Relaxed point defects in CuSCaSrF3 (P4/nmm)

Each is one defect in a periodic cell, named by the atoms that it adds and removes. Nearby atoms may have rearranged, and its site needn't be the most stable one. Unless it was free, the lattice is the bulk crystal's, which may come from another functional.

Ca in place of one F atom (Ca17Cu16F47S16Sr16, charge -2, atomic moments summing to 0.3 μB), loosely relaxed in r2SCAN:
112
Lattice="7.8385 7.8385 0 -7.8385 7.8385 0 0 0 14.1056" pbc="T T T"
Cu -3.261 10.913 0.097
Cu 2.734 12.905 0.123
Cu 2.121 2.402 0.343
Cu -5.642 7.521 0.548
S 0.305 1.054 0.8
S -2.954 4.665 1.174
S 4.825 5.157 1.28
S 0.96 4.866 1.409
S 4.734 8.837 1.415
S 0.851 12.536 1.385
S -2.164 8.099 1.484
S 1.1 8.732 1.491
Cu -4.055 9.077 1.462
Ca -1.275 2.954 2.423
Ca -1.035 14.466 2.431
Ca 3.032 7.041 2.728
Ca -0.976 10.572 2.652
Ca 2.858 10.719 2.69
Ca 3.246 3.605 2.76
Ca -4.118 6.48 2.761
Ca -0.597 6.644 2.901
Ca -6.385 8.823 3.051
F 5.165 6.965 4.039
F 4.82 10.782 4.022
F -0.989 12.615 3.969
F -0.83 4.591 4.075
F 2.989 8.827 4.147
F -2.901 10.794 4.121
F 1.019 10.762 4.098
F 2.98 12.671 4.096
F -0.644 1.582 4.173
F 3.064 5.275 4.224
F 1.114 6.854 4.242
F -0.916 8.85 4.178
F 0.478 14.899 4.169
F -2.455 6.693 4.288
F 1.844 2.774 4.426
Sr -2.949 8.782 5.534
Sr 4.996 8.858 5.498
Sr 0.972 12.799 5.457
Sr -2.908 4.807 5.635
Sr 1.047 4.835 5.611
Sr 0.996 8.847 5.588
Sr -2.836 12.779 5.576
Sr -6.853 8.802 5.947
F 0.934 6.838 7.039
F 4.91 6.896 7.017
F 2.973 8.842 7
F -2.956 10.784 7.033
F 0.918 10.823 7.015
F 2.912 12.732 7.03
F -0.965 4.867 7.067
F 2.989 4.875 7.058
F -2.983 6.822 7.085
F -1.003 8.81 7.067
F 4.886 10.736 7.076
F -0.954 12.768 7.061
F 0.941 2.965 7.196
F -4.848 8.84 7.204
F 6.813 8.806 7.166
F 0.949 14.643 7.175
Sr 2.893 6.872 8.467
Sr -1.034 10.774 8.538
Sr 2.845 10.792 8.506
Sr -1.06 2.943 8.647
Sr -4.925 6.847 8.636
Sr 6.803 6.837 8.647
Sr -1.041 6.866 8.551
Sr 2.922 2.957 8.65
F 2.864 4.968 9.943
F 0.926 6.868 9.936
F 2.818 8.817 9.909
F 0.893 2.926 10.019
F -1.076 4.922 9.986
F 4.788 6.87 9.951
F -1.066 8.827 10.022
F -2.961 10.789 10.026
F 0.891 10.783 10.002
F 4.758 10.785 9.953
F -1.051 12.704 10.028
F 2.844 12.711 10
F -2.98 6.873 10.054
F -4.973 8.819 10.088
F 6.769 8.811 10.062
F 0.914 14.715 10.08
Ca 0.89 4.912 11.309
Ca 4.791 4.927 11.349
Ca 0.893 8.794 11.291
Ca 4.732 8.826 11.25
Ca -3.029 4.888 11.357
Ca -3.047 8.857 11.438
Ca 0.895 12.754 11.381
Ca 0.863 1.024 11.548
S 2.809 3.147 12.415
S -1.258 3.014 12.541
S 2.737 10.719 12.549
S 6.618 6.74 12.589
S -4.96 6.755 12.564
S -0.962 6.794 12.609
S 2.785 6.902 12.57
S -1.202 10.685 12.786
Cu 6.294 8.82 13.694
Cu -3.144 6.874 13.941
Cu 4.658 6.962 13.923
Cu -0.721 8.758 13.935
Cu 4.585 10.654 13.906
Cu -0.906 4.884 13.989
Cu 2.772 4.94 13.998
Cu 2.763 8.825 13.996
Cu 0.902 10.774 13.975
Cu -0.992 12.684 13.993
Cu 0.953 6.8 14.087

Ca in place of one S atom (Ca17Cu16F48S15Sr16, charge +2), relaxed in r2SCAN:
112
Lattice="7.8385 7.8385 0 -7.8385 7.8385 0 0 0 14.1056" pbc="T T T"
Cu -0.775 0.98 0.116
Cu 0.98 2.737 0.118
Cu -6.859 7.061 0.117
Cu -5.104 8.818 0.117
S -2.939 4.898 1.306
S 4.899 4.898 1.305
S 0.98 4.842 1.375
S -3.001 8.817 1.395
S 0.98 8.819 1.37
S 4.961 8.818 1.395
S 0.981 12.796 1.376
Ca 0.98 0.98 2.512
Ca -1.241 3.2 2.651
Ca -4.635 6.596 2.651
Ca 6.594 6.597 2.65
Ca -0.943 6.897 2.739
Ca 2.902 6.896 2.738
Ca -0.942 10.738 2.739
Ca 2.904 10.737 2.739
Ca -4.636 11.037 2.65
F -0.877 0.976 3.844
F 0.977 2.839 3.847
F -6.855 6.96 3.849
F -5.001 8.82 3.844
F 0.98 6.859 4.046
F -0.978 8.817 4.048
F 2.938 8.817 4.049
F 0.98 10.776 4.046
F -0.994 4.935 4.078
F 2.954 4.933 4.078
F -2.904 6.844 4.081
F 4.862 6.844 4.08
F -2.902 10.792 4.08
F 4.864 10.791 4.08
F -0.993 12.701 4.077
F 2.954 12.7 4.077
Sr 0.98 4.898 5.539
Sr -2.939 8.818 5.541
Sr 4.9 8.817 5.541
Sr 0.98 12.738 5.539
Sr -2.939 4.898 5.621
Sr 0.98 8.818 5.566
Sr -2.938 12.737 5.621
Sr 0.98 0.979 5.687
F 0.98 2.941 7.027
F 0.98 6.845 7.033
F -4.896 8.818 7.026
F -0.992 8.819 7.034
F 2.952 8.819 7.034
F 6.857 8.818 7.026
F 0.98 10.79 7.033
F 0.98 14.694 7.027
F -0.964 4.89 7.053
F 2.924 4.89 7.053
F -2.948 6.873 7.054
F 4.908 6.873 7.054
F -2.948 10.762 7.054
F 4.908 10.762 7.053
F -0.964 12.747 7.053
F 2.924 12.747 7.053
Sr -0.988 2.948 8.571
Sr 2.948 2.947 8.571
Sr -4.891 6.85 8.571
Sr -0.982 6.857 8.55
Sr 2.941 6.858 8.551
Sr 6.852 6.851 8.571
Sr -0.981 10.781 8.551
Sr 2.942 10.781 8.551
F -0.976 0.98 10.042
F 0.98 2.938 10.041
F -6.858 6.862 10.042
F 0.98 6.856 10.033
F -4.902 8.819 10.042
F -0.983 8.819 10.032
F 2.943 8.819 10.032
F 0.98 10.784 10.033
F -2.936 2.945 10.055
F -4.896 4.902 10.057
F -0.982 4.897 10.057
F 2.942 4.897 10.057
F -2.942 6.856 10.054
F 4.902 6.856 10.055
F -2.942 10.783 10.055
F -0.982 12.741 10.058
Ca -2.939 4.9 11.341
Ca 0.98 4.896 11.335
Ca 4.899 4.9 11.342
Ca -2.943 8.819 11.33
Ca 0.98 8.82 11.327
Ca 4.903 8.819 11.33
Ca 0.98 12.744 11.336
Ca 0.98 0.981 11.367
S -0.969 6.874 12.695
S 2.928 6.874 12.695
S -0.968 10.763 12.696
S 2.928 10.763 12.695
S -0.953 2.919 12.767
S 2.912 2.919 12.766
S -4.926 6.879 12.767
S -0.954 14.718 12.767
Cu -0.935 4.939 14.022
Cu 2.895 4.939 14.022
Cu -2.912 6.92 14.008
Cu 4.871 6.923 14.008
Cu -2.912 10.712 14.009
Cu 4.872 10.713 14.009
Cu -0.935 12.698 14.022
Cu 2.898 12.697 14.022
Cu 0.98 6.841 14.103
Cu -1.014 8.818 14.103
Cu 2.973 8.819 14.103
Cu 0.981 10.798 14.104

Ca in place of one S atom (Ca17Cu16F48S15Sr16, charge +4), relaxed in r2SCAN:
112
Lattice="7.8385 7.8385 0 -7.8385 7.8385 0 0 0 14.1056" pbc="T T T"
Cu -4.726 8.818 0.007
Cu -0.999 8.818 0.008
Cu 2.958 8.818 0.009
Cu 6.685 8.818 0.007
S -2.94 4.899 1.313
S 4.9 4.899 1.313
S 0.98 4.864 1.448
S -2.967 8.818 1.44
S 0.98 8.818 1.386
S 4.927 8.818 1.44
S 0.98 12.773 1.449
Ca 0.98 0.982 2.325
Ca -1.264 3.22 2.727
Ca -4.616 6.578 2.726
Ca 6.575 6.578 2.725
Ca -4.615 11.059 2.727
Ca -0.941 6.895 2.808
Ca 2.901 6.895 2.809
Ca -0.94 10.74 2.809
Ca 2.9 10.74 2.809
F -0.846 0.981 3.711
F 0.98 2.801 3.718
F -6.859 7.003 3.718
F -5.033 8.82 3.71
F -0.994 4.937 4.12
F 2.954 4.937 4.12
F -2.899 6.846 4.119
F 4.859 6.846 4.119
F 0.98 6.859 4.069
F -0.977 8.817 4.069
F 2.937 8.817 4.068
F -2.897 10.79 4.119
F 0.98 10.776 4.07
F 4.858 10.79 4.118
F -0.993 12.699 4.119
F 2.953 12.699 4.119
Sr 0.981 0.981 5.622
Sr 0.98 4.91 5.582
Sr -2.924 8.819 5.584
Sr 0.981 8.818 5.605
Sr 4.884 8.82 5.584
Sr 0.982 12.724 5.582
Sr -2.94 4.898 5.674
Sr 4.899 4.898 5.674
F -0.963 0.979 7.002
F 0.98 2.922 7.005
F -6.859 6.875 7.004
F -4.915 8.818 7.003
F -0.959 4.884 7.082
F 2.919 4.884 7.082
F 0.98 6.843 7.052
F -2.954 6.879 7.082
F 4.915 6.879 7.081
F -0.993 8.818 7.053
F 2.953 8.818 7.054
F -2.954 10.757 7.082
F 0.98 10.792 7.052
F 4.915 10.757 7.082
F -0.958 12.754 7.082
F 2.919 12.754 7.082
Sr 2.943 10.782 8.55
Sr -0.974 2.934 8.566
Sr 2.933 2.934 8.566
Sr -4.905 6.865 8.566
Sr -0.983 6.855 8.55
Sr 2.942 6.856 8.55
Sr 6.866 6.866 8.567
Sr -0.982 10.782 8.55
F 0.98 6.859 10.033
F -0.98 8.819 10.035
F 2.94 8.819 10.035
F 0.98 10.78 10.034
F -0.976 0.981 10.078
F -2.924 2.946 10.078
F 0.98 2.937 10.078
F -4.893 4.916 10.08
F -0.985 4.884 10.08
F 2.945 4.884 10.08
F -6.858 6.863 10.078
F -2.954 6.854 10.077
F 4.914 6.854 10.077
F -4.902 8.819 10.078
F -2.954 10.785 10.077
F -0.985 12.754 10.08
Ca -2.939 4.9 11.314
Ca 0.98 4.928 11.287
Ca 4.899 4.9 11.314
Ca -2.912 8.819 11.284
Ca 0.98 8.819 11.291
Ca 4.872 8.819 11.284
Ca 0.98 12.711 11.288
Ca 0.98 0.981 11.354
S -0.953 6.883 12.682
S 2.912 6.884 12.683
S -0.953 10.753 12.683
S 2.912 10.753 12.683
S -0.936 2.897 12.868
S 2.895 2.897 12.869
S -4.944 6.901 12.868
S -0.936 14.74 12.868
Cu -0.919 5.028 14.05
Cu 2.879 5.029 14.05
Cu -2.835 6.895 14.004
Cu 4.794 6.896 14.004
Cu -2.835 10.741 14.005
Cu 4.795 10.741 14.005
Cu 2.879 12.608 14.05
Cu 0.979 3.109 14.103
Cu 0.979 6.89 14.1
Cu 0.98 10.746 14.1
Cu -0.919 12.608 14.05
Cu 0.98 14.527 14.104

Ca in place of one S atom (Ca17Cu16F48S15Sr16, charge -2), relaxed in r2SCAN:
112
Lattice="7.8385 7.8385 0 -7.8385 7.8385 0 0 0 14.1056" pbc="T T T"
Cu 0.979 2.738 0.519
Cu -6.86 7.06 0.519
Cu -0.779 0.98 0.588
Cu -5.101 8.819 0.585
S -2.939 4.899 1.267
S 4.9 4.899 1.267
S 0.981 5.091 1.413
S -2.773 8.818 1.396
S 0.979 8.817 1.433
S 4.731 8.818 1.395
S 0.981 12.543 1.414
Ca -1.21 3.187 2.613
Ca 3.169 3.188 2.61
Ca -4.671 6.608 2.61
Ca -1.209 14.447 2.612
Ca 0.981 0.981 2.683
Ca -0.927 6.92 2.681
Ca 2.886 6.92 2.682
Ca -0.926 10.714 2.683
Ca 2.885 10.713 2.684
F 0.979 2.884 4.04
F -6.86 6.915 4.042
F -0.91 0.98 4.07
F -0.991 4.952 4.089
F 2.95 4.951 4.088
F -2.898 6.847 4.077
F 4.858 6.847 4.079
F 0.979 6.874 4.1
F -4.969 8.818 4.069
F -0.971 8.816 4.104
F 2.93 8.816 4.104
F -2.897 10.788 4.077
F 0.979 10.759 4.1
F 4.856 10.788 4.078
F -0.989 12.683 4.088
F 2.949 12.684 4.088
Sr 0.98 4.888 5.519
Sr -2.956 8.819 5.518
Sr 4.913 8.819 5.519
Sr 0.981 12.744 5.52
Sr -2.941 4.897 5.573
Sr 4.898 4.897 5.572
Sr 0.98 8.818 5.554
Sr 0.981 0.982 5.747
F -2.921 2.93 7.04
F -4.907 4.916 7.043
F -0.971 4.884 7.041
F 2.931 4.884 7.042
F 0.98 6.846 7.025
F -2.957 6.867 7.038
F 4.917 6.866 7.039
F -0.994 8.818 7.023
F 2.954 8.818 7.024
F -2.957 10.769 7.039
F 0.98 10.789 7.026
F -0.972 12.755 7.042
F 0.98 2.958 7.084
F -4.883 8.819 7.092
F 6.843 8.819 7.092
F 0.98 14.679 7.082
Sr -0.977 6.865 8.531
Sr 2.937 6.865 8.531
Sr -0.977 10.774 8.53
Sr 2.938 10.774 8.53
Sr -0.98 2.94 8.616
Sr 2.94 2.94 8.616
Sr -4.898 6.86 8.617
Sr 6.859 6.861 8.617
F 0.98 2.94 10.044
F -0.975 4.932 9.979
F 2.936 4.933 9.978
F -6.858 6.864 10.044
F -2.91 6.868 9.98
F 0.98 6.866 9.986
F 4.87 6.868 9.98
F -0.977 8.82 9.988
F 2.938 8.82 9.988
F -2.91 10.772 9.98
F 0.98 10.775 9.986
F 4.871 10.772 9.981
F -0.976 12.707 9.978
F 2.936 12.707 9.978
F -0.97 0.982 10.055
F -4.908 8.82 10.055
Ca 0.98 8.82 11.326
Ca -2.938 4.901 11.353
Ca 0.98 4.885 11.357
Ca 4.9 4.901 11.354
Ca -2.957 8.82 11.361
Ca 4.918 8.82 11.361
Ca 0.981 12.756 11.357
Ca 0.981 0.982 11.625
S -1.056 3.03 12.57
S 3.017 3.03 12.569
S -4.823 6.77 12.57
S -1.054 14.609 12.571
S -0.965 6.877 12.655
S 2.926 6.878 12.655
S -0.965 10.761 12.655
S 2.926 10.76 12.655
Cu -0.845 4.835 14.016
Cu 2.806 4.837 14.015
Cu 0.98 6.905 14.004
Cu -3.002 6.985 14.001
Cu 4.962 6.984 14.001
Cu -0.92 8.818 14.036
Cu 2.879 8.818 14.037
Cu -3.002 10.651 14.001
Cu 0.98 10.73 14.004
Cu 4.962 10.653 14.001
Cu -0.845 12.801 14.016
Cu 2.806 12.8 14.015

Ca in place of one S atom (Ca17Cu16F48S15Sr16, charge +1, atomic moments summing to 0.5 μB), relaxed in r2SCAN:
112
Lattice="7.8385 7.8385 0 -7.8385 7.8385 0 0 0 14.1056" pbc="T T T"
Cu -0.78 0.98 0.228
Cu 0.98 2.733 0.182
Cu -6.859 7.065 0.181
Cu -5.099 8.818 0.228
S -2.939 4.899 1.286
S 4.899 4.899 1.286
S 0.98 4.841 1.369
S -2.851 8.818 1.403
S 0.98 8.818 1.39
S 4.81 8.818 1.403
S 0.98 12.795 1.37
Ca 0.98 0.979 2.549
Ca -1.258 3.156 2.621
Ca -4.621 6.641 2.621
Ca 6.579 6.642 2.62
Ca -4.619 10.993 2.621
Ca -0.939 6.9 2.721
Ca 2.899 6.899 2.721
Ca -0.938 10.736 2.722
Ca 2.899 10.735 2.722
F -0.906 0.975 3.906
F 0.976 2.842 3.887
F -6.854 6.957 3.889
F -4.973 8.822 3.905
F 0.98 6.855 4.043
F 0.98 10.779 4.044
F -0.996 4.917 4.055
F 2.956 4.914 4.055
F -2.89 6.847 4.073
F 4.848 6.847 4.073
F -0.964 8.817 4.07
F 2.924 8.817 4.07
F -2.886 10.788 4.073
F 4.849 10.788 4.073
F -0.994 12.721 4.055
F 2.956 12.718 4.054
Sr 0.98 4.886 5.513
Sr -2.939 8.818 5.53
Sr 4.899 8.818 5.531
Sr 0.981 12.749 5.513
Sr -2.94 4.898 5.591
Sr 4.899 4.898 5.591
Sr 0.981 8.818 5.568
Sr 0.98 0.98 5.693
F -2.928 2.929 7.049
F 0.98 2.945 7.034
F -4.911 4.912 7.043
F -0.967 4.887 7.042
F 2.927 4.887 7.042
F 0.98 6.837 7.022
F -2.95 6.868 7.049
F 4.911 6.868 7.049
F -4.892 8.818 7.038
F -0.994 8.819 7.039
F 2.955 8.818 7.039
F 6.852 8.818 7.038
F -2.95 10.768 7.049
F 0.98 10.798 7.022
F -0.966 12.75 7.042
F 0.98 14.69 7.033
Sr -0.975 6.856 8.546
Sr 2.935 6.857 8.546
Sr -0.975 10.781 8.546
Sr 2.936 10.78 8.546
Sr -0.979 2.944 8.577
Sr 2.939 2.944 8.577
Sr -4.899 6.855 8.577
Sr -0.979 14.694 8.577
F -0.974 0.98 10.043
F -2.94 2.946 10.042
F -4.895 4.9 10.048
F -0.983 4.899 10.048
F 2.943 4.899 10.048
F -2.938 6.854 10.042
F 0.98 6.853 10.02
F 4.898 6.854 10.042
F -4.904 8.819 10.043
F -0.988 8.819 10.026
F 2.948 8.819 10.026
F -2.938 10.785 10.042
F 0.98 10.786 10.019
F -0.983 12.739 10.049
F 0.98 2.938 10.052
F -6.858 6.862 10.052
Ca 0.98 4.894 11.348
Ca -2.952 8.819 11.346
Ca 0.98 8.819 11.323
Ca 4.912 8.819 11.346
Ca 0.98 12.745 11.348
Ca 0.98 0.981 11.415
Ca -2.939 4.9 11.36
Ca 4.899 4.9 11.36
S -0.955 6.868 12.679
S 2.914 6.868 12.679
S -0.954 10.769 12.679
S 2.914 10.769 12.679
S -0.981 2.911 12.753
S -4.898 6.887 12.752
S 6.858 6.887 12.753
S -4.897 10.75 12.753
Cu -0.929 4.925 14.015
Cu 2.889 4.925 14.015
Cu -2.914 6.949 14.005
Cu 4.872 6.95 14.005
Cu -2.912 10.687 14.006
Cu 4.873 10.687 14.006
Cu -0.929 12.712 14.015
Cu 2.89 12.712 14.015
Cu 0.979 6.838 14.103
Cu -0.945 8.818 14.09
Cu 2.904 8.819 14.09
Cu 0.981 10.798 14.103

Ca in place of one S atom (Ca17Cu16F48S15Sr16, charge -1, atomic moments summing to 0.6 μB), loosely relaxed in r2SCAN:
112
Lattice="7.8385 7.8385 0 -7.8385 7.8385 0 0 0 14.1056" pbc="T T T"
Cu 0.978 2.739 0.422
Cu -6.86 7.059 0.421
Cu -0.784 0.98 0.466
Cu -5.096 8.818 0.454
S -2.939 4.899 1.278
S 4.9 4.899 1.278
S 0.981 4.993 1.386
S -2.767 8.818 1.405
S 0.979 8.818 1.419
S 4.726 8.818 1.405
S 0.981 12.643 1.386
Ca 0.981 0.98 2.634
Ca -1.239 3.15 2.61
Ca -4.641 6.647 2.607
Ca 6.601 6.647 2.611
Ca -4.64 10.989 2.606
Ca -0.926 6.909 2.698
Ca 2.885 6.909 2.698
Ca -0.925 10.726 2.698
Ca 2.884 10.726 2.698
F -0.918 0.98 4.012
F 0.98 2.865 3.994
F -6.859 6.933 3.994
F -4.961 8.818 4.011
F -0.994 4.926 4.069
F 2.953 4.925 4.069
F -2.887 6.85 4.077
F 0.98 6.863 4.082
F 4.845 6.85 4.079
F -0.962 8.817 4.099
F 2.921 8.817 4.099
F -2.885 10.785 4.078
F 0.98 10.771 4.083
F 4.843 10.786 4.08
F -0.993 12.708 4.069
F 2.952 12.709 4.068
Sr 0.979 4.883 5.513
Sr -2.946 8.816 5.527
Sr 4.906 8.817 5.528
Sr 0.979 12.756 5.513
Sr -2.939 4.9 5.576
Sr 4.9 4.9 5.576
Sr 0.979 8.816 5.566
Sr 0.979 0.979 5.728
F -2.925 2.932 7.047
F -4.909 4.915 7.043
F -0.97 4.884 7.043
F 2.93 4.884 7.043
F 0.98 6.839 7.027
F -2.954 6.866 7.048
F 4.913 6.865 7.048
F -0.994 8.819 7.038
F 2.954 8.819 7.038
F -2.954 10.77 7.046
F 0.98 10.797 7.026
F -0.97 12.753 7.044
F 0.98 2.952 7.07
F -4.886 8.819 7.076
F 6.845 8.819 7.077
F 0.98 14.684 7.071
Sr -0.974 6.861 8.543
Sr 2.934 6.861 8.544
Sr -0.973 10.777 8.544
Sr 2.934 10.777 8.545
Sr -0.979 2.941 8.607
Sr 2.938 2.941 8.608
Sr -4.9 6.859 8.607
Sr 6.86 6.859 8.607
F -0.978 4.918 10.012
F 2.938 4.918 10.012
F -2.92 6.861 10.006
F 0.98 6.859 10.007
F 4.881 6.861 10.007
F -0.981 8.819 10.009
F 2.942 8.819 10.009
F -2.92 10.779 10.006
F 0.98 10.782 10.006
F 4.881 10.779 10.007
F -0.978 12.721 10.012
F 2.939 12.721 10.011
F -0.971 0.981 10.058
F 0.98 2.935 10.057
F -6.858 6.868 10.057
F -4.907 8.82 10.057
Ca 0.98 8.82 11.33
Ca -2.939 4.9 11.369
Ca 0.98 4.884 11.366
Ca 4.9 4.9 11.369
Ca -2.957 8.82 11.36
Ca 4.918 8.82 11.361
Ca 0.981 12.755 11.365
Ca 0.981 0.982 11.546
S -1.025 2.984 12.647
S -4.85 6.814 12.646
S 6.814 6.815 12.648
S -4.85 10.824 12.645
S -0.965 6.875 12.664
S 2.926 6.875 12.664
S -0.965 10.763 12.664
S 2.925 10.762 12.664
Cu -0.894 4.882 14.019
Cu 2.855 4.883 14.019
Cu 0.98 6.891 14.034
Cu -2.979 6.987 14.004
Cu 4.94 6.987 14.004
Cu -0.922 8.818 14.043
Cu 2.881 8.818 14.044
Cu -2.98 10.649 14.004
Cu 4.94 10.65 14.004
Cu 0.98 10.745 14.034
Cu -0.894 12.755 14.019
Cu 2.855 12.754 14.019

Ca in place of one Cu atom (Ca17Cu15F48S16Sr16, charge +1), loosely relaxed in r2SCAN:
112
Lattice="7.8385 7.8385 0 -7.8385 7.8385 0 0 0 14.1056" pbc="T T T"
Cu -2.809 6.714 0.002
Ca -4.902 8.815 0.018
Cu 2.939 8.82 0.004
Cu -0.989 12.727 0.004
Cu 0.854 14.535 -0.001
Cu 2.938 4.967 0.081
Cu 2.939 12.667 0.083
S 0.818 0.983 1.428
S -2.93 4.871 1.431
S 0.969 4.913 1.418
S 4.908 4.92 1.427
S -2.775 8.821 1.433
S 0.993 8.818 1.41
S 4.885 8.82 1.409
S 0.971 12.704 1.433
Ca -1.011 2.935 2.786
Ca 2.938 3.02 2.848
Ca -4.899 6.775 2.849
Ca -0.947 6.858 2.784
Ca 2.94 6.894 2.764
Ca 6.827 6.859 2.784
Ca 2.94 10.74 2.766
Ca -0.949 10.774 2.786
F -4.898 8.814 4.037
F 0.985 2.945 4.079
F -0.979 4.897 4.084
F 2.94 4.931 4.093
F -2.943 6.85 4.077
F 0.988 6.861 4.078
F 4.891 6.862 4.078
F -0.973 8.816 4.097
F 2.94 8.816 4.082
F 6.852 8.816 4.098
F -2.945 10.784 4.078
F 0.988 10.772 4.079
F 4.891 10.772 4.08
F -0.98 12.736 4.084
F 2.94 12.705 4.095
F 0.984 14.688 4.077
Sr -2.936 4.891 5.57
Sr 0.979 4.904 5.569
Sr 4.902 4.904 5.57
Sr -6.855 8.817 5.56
Sr -2.942 8.817 5.561
Sr 0.986 8.817 5.567
Sr 4.894 8.817 5.569
Sr 0.976 12.729 5.569
F -2.938 2.938 7.049
F 4.899 6.857 7.05
F -0.975 0.979 7.051
F 0.981 2.937 7.053
F -4.899 4.904 7.052
F -0.978 4.899 7.05
F 2.939 4.892 7.052
F -6.858 6.858 7.053
F -2.939 6.858 7.051
F 0.981 6.857 7.051
F -4.899 8.817 7.055
F -0.982 8.817 7.051
F 2.939 8.817 7.052
F -2.939 10.775 7.051
F 0.98 10.777 7.051
F -0.979 12.737 7.05
Sr -0.989 2.945 8.531
Sr -4.897 6.86 8.543
Sr -0.973 6.853 8.532
Sr 2.943 6.861 8.532
Sr 6.848 6.852 8.531
Sr -4.896 10.776 8.544
Sr -0.974 10.784 8.53
Sr 2.943 10.774 8.529
F 0.972 2.935 10.023
F -0.978 4.899 10.02
F 2.939 4.906 10.008
F -2.93 6.864 10.023
F 0.987 6.867 10.023
F 4.894 6.868 10.024
F -0.942 8.818 10.005
F 2.94 8.819 10.019
F 6.823 8.818 10.005
F -2.93 10.774 10.024
F 0.987 10.769 10.019
F 4.894 10.77 10.02
F -0.979 12.737 10.021
F 2.94 12.729 10.004
F 0.971 14.702 10.023
F -4.899 8.818 10.076
Ca 0.888 0.979 11.252
Ca -2.94 4.865 11.314
Ca 0.982 4.933 11.32
Ca 4.898 4.933 11.317
Ca -2.846 8.819 11.251
Ca 1.018 8.818 11.341
Ca 4.862 8.819 11.339
Ca 0.982 12.702 11.316
S -1.009 2.94 12.667
S 2.941 3.115 12.675
S -4.897 6.678 12.677
S -0.961 6.857 12.681
S 2.94 6.874 12.701
S 6.843 6.854 12.682
S -0.959 10.781 12.675
S 2.938 10.764 12.699
Cu -0.918 8.818 14.044
Cu 6.795 8.818 14.042
Cu 0.832 3.048 14.093
Cu -0.979 4.89 14.104
Cu 0.992 6.875 14.102
Cu 4.887 6.875 14.102
Cu 0.991 10.757 14.099
Cu 4.884 10.762 14.099
Cu -2.815 10.9 14.099

Cu in place of one F atom (Ca16Cu17F47S16Sr16, charge +2), relaxed in r2SCAN:
112
Lattice="7.8385 7.8385 0 -7.8385 7.8385 0 0 0 14.1056" pbc="T T T"
Cu 1.018 2.826 0.007
Cu -0.989 4.906 0.007
Cu 0.977 6.874 -0.001
Cu 4.899 6.871 -0.001
Cu -6.818 6.99 0.002
Cu -2.986 6.989 0.002
Cu 2.941 8.807 0.012
Cu -2.989 10.655 0.01
Cu -0.98 12.738 0.007
Cu 2.937 4.994 0.1
Cu 2.935 12.614 0.099
S -2.92 4.882 1.419
S 0.955 4.909 1.42
S 0.969 8.816 1.428
S 4.918 8.815 1.428
S -2.917 12.747 1.421
S 0.956 12.722 1.419
S 0.837 0.982 1.528
Cu -4.88 8.834 1.454
S -2.766 8.817 1.526
Ca -0.997 2.948 2.807
Ca 2.938 3.411 2.764
Ca -4.9 6.394 2.755
Ca -0.966 6.845 2.812
Ca 6.847 6.847 2.809
Ca 2.94 6.963 2.785
Ca 2.94 10.671 2.787
Ca -0.961 10.788 2.81
F -0.954 0.98 4.118
F -2.904 2.911 4.098
F 1.171 2.904 4.135
F -0.979 4.893 4.112
F -6.671 6.894 4.128
F -3.125 6.894 4.126
F 0.941 6.883 4.098
F 4.94 6.884 4.097
F -1.002 8.819 4.121
F 2.94 8.814 4.127
F -3.128 10.742 4.131
F 0.947 10.75 4.099
F -0.978 12.736 4.113
F 2.94 5.113 4.175
F 2.94 12.53 4.167
Sr 0.909 0.978 5.643
Sr -2.938 4.879 5.617
Sr 0.976 4.917 5.62
Sr 4.904 4.918 5.619
Sr -2.868 8.817 5.643
Sr 0.987 8.817 5.613
Sr 4.893 8.817 5.611
Sr 0.98 12.718 5.618
F -4.9 8.816 6.96
F 0.963 2.934 7.09
F -4.899 4.911 7.089
F -0.981 4.899 7.084
F 2.94 4.885 7.089
F -2.925 6.862 7.088
F 0.985 6.855 7.093
F 4.893 6.855 7.092
F -0.969 8.817 7.098
F 2.94 8.817 7.099
F 6.848 8.817 7.098
F -2.924 10.773 7.088
F 0.985 10.779 7.091
F 4.893 10.779 7.09
F -0.978 12.737 7.084
F 0.965 14.7 7.089
Sr -1.006 2.955 8.579
Sr -0.959 6.844 8.582
Sr 6.835 6.842 8.58
Sr -4.899 6.858 8.568
Sr 2.939 6.852 8.587
Sr -4.899 10.775 8.567
Sr -0.957 10.791 8.581
Sr 2.94 10.783 8.585
F 0.966 2.942 10.048
F -0.911 8.818 10.033
F 6.783 8.818 10.028
F -4.9 4.913 10.068
F -0.981 4.899 10.083
F 2.939 4.882 10.066
F 0.99 6.849 10.085
F 4.888 6.848 10.085
F -2.929 6.858 10.053
F -4.902 8.818 10.054
F 2.939 8.817 10.069
F -2.928 10.779 10.05
F 0.991 10.787 10.085
F 4.887 10.787 10.085
F -0.98 12.737 10.083
F 0.967 14.696 10.051
Ca 0.857 0.982 11.24
Ca -2.827 8.82 11.248
Ca -2.935 4.885 11.36
Ca 0.974 4.911 11.36
Ca 4.904 4.91 11.36
Ca 1.015 8.817 11.366
Ca 4.861 8.817 11.366
Ca 0.974 12.724 11.361
S -0.953 2.948 12.741
S 2.939 3.07 12.728
S -4.899 6.715 12.734
S -1.008 6.851 12.741
S 2.94 6.856 12.737
S -1.009 10.786 12.741
S 2.939 10.763 12.735
S -0.951 14.69 12.742
Cu -4.926 8.809 13.234
Cu -0.891 8.818 14.014
Cu 6.771 8.819 14.015
Cu 0.974 10.754 14.103
Cu 4.9 10.756 14.104
